Relaxed surfaces of CrTe2 (Pa-3)

Miller indices refer to the conventional cell with roughly a = 6.8 Å. A slab's termination, or an adsorbate's site, needn't be the most stable one. Unless it was free, the lattice is the bulk crystal's, which may come from another functional.

A (100) slab (32 Cr and 64 Te atoms), relaxed in r2SCAN:
96
Lattice="9.5083 0 0 0 19.0688 0 0 0 27.7593" pbc="T T F"
Te 3.454 5.084 7.83
Te 3.454 14.619 7.83
Te 0.653 5.059 7.876
Te 0.653 14.593 7.876
Te 9.479 0.997 8.08
Te 5.919 8.717 8.146
Te 9.479 10.531 8.08
Te 5.919 18.252 8.146
Cr 1.895 2.85 8.58
Cr 1.895 12.384 8.58
Cr 6.907 1.568 8.73
Cr 6.907 11.102 8.73
Te 7.095 4.176 9.09
Te 7.095 13.711 9.09
Te 4.279 2.05 9.348
Te 4.279 11.584 9.348
Te 8.311 7.295 9.813
Te 2.374 8.329 9.789
Te 8.311 16.829 9.813
Te 2.374 17.863 9.789
Cr 4.654 4.649 10.381
Cr 4.654 14.183 10.381
Cr 9.387 4.86 10.549
Cr 9.387 14.395 10.549
Cr 0.076 0.024 10.636
Cr 4.815 9.294 10.568
Cr 0.076 9.559 10.636
Cr 4.815 18.829 10.568
Te 1.145 2.479 11.242
Te 1.145 12.013 11.242
Te 7.17 1.025 11.369
Te 2.33 6.004 11.397
Te 5.958 7 11.415
Te 7.17 10.56 11.369
Te 2.33 15.539 11.397
Te 5.958 16.534 11.415
Te 4.73 3.487 12.912
Te 4.73 13.021 12.912
Te 8.199 4.787 13
Te 3.612 9.503 13.029
Te 8.199 14.322 13
Te 3.612 19.037 13.029
Te 0.016 8.31 13.122
Te 0.016 17.845 13.122
Cr 2.39 2.398 13.777
Cr 7.091 2.408 13.771
Cr 2.39 11.932 13.777
Cr 7.091 11.942 13.771
Cr 2.418 7.1 13.988
Cr 7.119 7.111 13.982
Cr 2.418 16.635 13.988
Cr 7.119 16.645 13.982
Te 9.492 1.198 14.637
Te 9.492 10.733 14.637
Te 5.896 0.006 14.73
Te 5.896 9.54 14.73
Te 1.309 4.721 14.759
Te 4.778 6.021 14.847
Te 1.309 14.255 14.759
Te 4.778 15.556 14.847
Te 3.55 2.508 16.345
Te 3.55 12.043 16.345
Te 7.178 3.504 16.362
Te 2.338 8.483 16.39
Te 7.178 13.038 16.362
Te 2.338 18.017 16.39
Te 8.363 7.03 16.517
Te 8.363 16.564 16.517
Cr 9.432 9.484 17.124
Cr 9.432 19.018 17.124
Cr 4.693 0.214 17.191
Cr 0.121 4.648 17.21
Cr 4.693 9.749 17.191
Cr 0.121 14.183 17.21
Cr 4.854 4.86 17.378
Cr 4.854 14.394 17.378
Te 1.197 2.213 17.947
Te 1.197 11.748 17.947
Te 7.134 1.18 17.971
Te 7.134 10.714 17.971
Te 5.229 7.459 18.411
Te 5.229 16.993 18.411
Te 2.414 5.332 18.669
Te 2.414 14.866 18.669
Cr 2.602 7.941 19.029
Cr 2.602 17.475 19.029
Cr 7.614 6.658 19.179
Cr 7.614 16.193 19.179
Te 3.589 0.791 19.613
Te 3.589 10.325 19.613
Te 0.029 8.511 19.68
Te 0.029 18.046 19.68
Te 6.054 4.424 19.929
Te 8.855 4.45 19.883
Te 6.054 13.958 19.929
Te 8.855 13.984 19.883

A (100) slab (32 Cr and 64 Te atoms), relaxed in r2SCAN with the first 48 atoms held:
96
Lattice="9.5083 0 0 0 19.0688 0 0 0 26.1968" pbc="T T F"
Te 4.712 3.47 10.567
Te 8.225 4.8 10.566
Te 0.013 8.335 10.614
Te 3.58 9.524 10.596
Te 4.712 13.005 10.567
Te 8.225 14.335 10.566
Te 0.013 17.869 10.614
Te 3.58 19.059 10.596
Cr 7.111 2.399 11.416
Cr 7.131 7.148 11.438
Cr 7.111 11.933 11.416
Cr 7.131 16.682 11.438
Cr 2.377 2.36 11.452
Cr 2.397 7.11 11.475
Cr 2.377 11.895 11.452
Cr 2.397 16.644 11.475
Te 9.495 1.174 12.277
Te 1.284 4.708 12.324
Te 4.797 6.038 12.324
Te 5.928 9.518 12.295
Te 9.495 10.708 12.277
Te 1.284 14.242 12.324
Te 4.797 15.572 12.324
Te 5.928 19.053 12.295
Te 8.372 7.128 13.873
Te 2.377 8.388 13.922
Te 8.372 16.663 13.873
Te 2.377 17.922 13.922
Te 3.564 2.374 13.981
Te 7.131 3.555 13.969
Te 3.564 11.908 13.981
Te 7.131 13.089 13.969
Cr 0.017 4.766 14.778
Cr 4.757 4.786 14.806
Cr 4.737 9.484 14.846
Cr 9.505 9.463 14.817
Cr 0.017 14.3 14.778
Cr 4.757 14.32 14.806
Cr 4.737 19.018 14.846
Cr 9.505 18.998 14.817
Te 1.19 2.341 15.643
Te 1.19 11.876 15.643
Te 7.131 1.16 15.655
Te 2.377 5.862 15.701
Te 7.131 10.695 15.655
Te 2.377 15.396 15.701
Te 5.89 7.121 15.751
Te 5.89 16.655 15.751
Te 3.619 2.504 7.028
Te 7.225 3.659 7.032
Te 3.619 12.038 7.028
Te 7.225 13.193 7.032
Te 8.378 7.236 7.111
Te 2.455 8.444 7.106
Te 8.378 16.77 7.111
Te 2.455 17.979 7.106
Cr 0.123 0.011 8.087
Cr 4.723 0.166 8.066
Cr 4.887 4.716 8.12
Cr 9.469 4.873 8.116
Cr 0.123 9.545 8.087
Cr 4.723 9.7 8.066
Cr 4.887 14.251 8.12
Cr 9.469 14.408 8.116
Te 7.213 1.308 8.665
Te 1.323 2.463 8.683
Te 2.443 6.074 8.719
Te 6.056 7.234 8.695
Te 7.213 10.843 8.665
Te 1.323 11.997 8.683
Te 2.443 15.608 8.719
Te 6.056 16.768 8.695
Te 3.656 0.022 17.597
Te 4.816 3.641 17.628
Te 8.435 4.79 17.585
Te 0.051 8.384 17.564
Te 3.656 9.557 17.597
Te 4.816 13.176 17.628
Te 8.435 14.324 17.585
Te 0.051 17.918 17.564
Cr 7.236 2.294 18.184
Cr 2.349 2.453 18.202
Cr 2.491 7.05 18.172
Cr 7.072 7.214 18.201
Cr 7.236 11.829 18.184
Cr 2.349 11.987 18.202
Cr 2.491 16.584 18.172
Cr 7.072 16.748 18.201
Te 5.988 0.041 19.193
Te 0.078 1.204 19.167
Te 1.203 4.781 19.233
Te 4.827 5.956 19.243
Te 5.988 9.576 19.193
Te 0.078 10.738 19.167
Te 1.203 14.315 19.233
Te 4.827 15.49 19.243

A (111) slab (16 Cr and 32 Te atoms), relaxed in r2SCAN:
48
Lattice="9.5083 0 0 -4.7541 8.2344 0 0 0 28.8875" pbc="T T F"
Te 2.99 1.729 7.33
Te 0.002 4.781 7.33
Te 4.139 5.842 7.33
Te 7.131 1.372 7.848
Cr 2.377 4.117 8.509
Cr 4.772 0.133 8.648
Cr -2.271 4.035 8.648
Cr 4.63 8.183 8.648
Te -2.377 6.862 9.108
Te 1.182 2.08 9.868
Te 4.739 4.101 9.868
Te 1.21 6.17 9.868
Te 4.798 1.404 11.111
Te -1.183 3.377 11.111
Te 3.517 7.571 11.111
Te -2.377 6.862 11.969
Cr 2.368 1.394 12.417
Cr 0.023 5.487 12.417
Cr 4.74 5.471 12.417
Cr 7.131 1.372 12.564
Te 2.377 4.117 12.969
Te 0.014 1.357 13.971
Te 5.949 3.45 13.971
Te 1.168 7.544 13.971
Te 3.586 0.69 14.914
Te -1.195 4.784 14.914
Te 4.741 6.877 14.914
Te 2.377 4.117 15.916
Cr -2.377 6.862 16.322
Cr 4.731 2.748 16.469
Cr 0.014 2.764 16.469
Cr 2.386 6.84 16.469
Te 7.131 1.372 16.917
Te 1.238 0.664 17.775
Te 5.938 4.857 17.775
Te -0.044 6.831 17.775
Te 3.544 2.064 19.018
Te 0.016 4.133 19.018
Te 3.572 6.154 19.018
Te 7.131 1.372 19.777
Cr 0.124 0.051 20.237
Cr 7.025 4.199 20.237
Cr -0.018 8.102 20.237
Cr 2.377 4.117 20.376
Te -2.377 6.862 21.037
Te 0.615 2.392 21.556
Te 4.752 3.454 21.556
Te 1.764 6.506 21.556
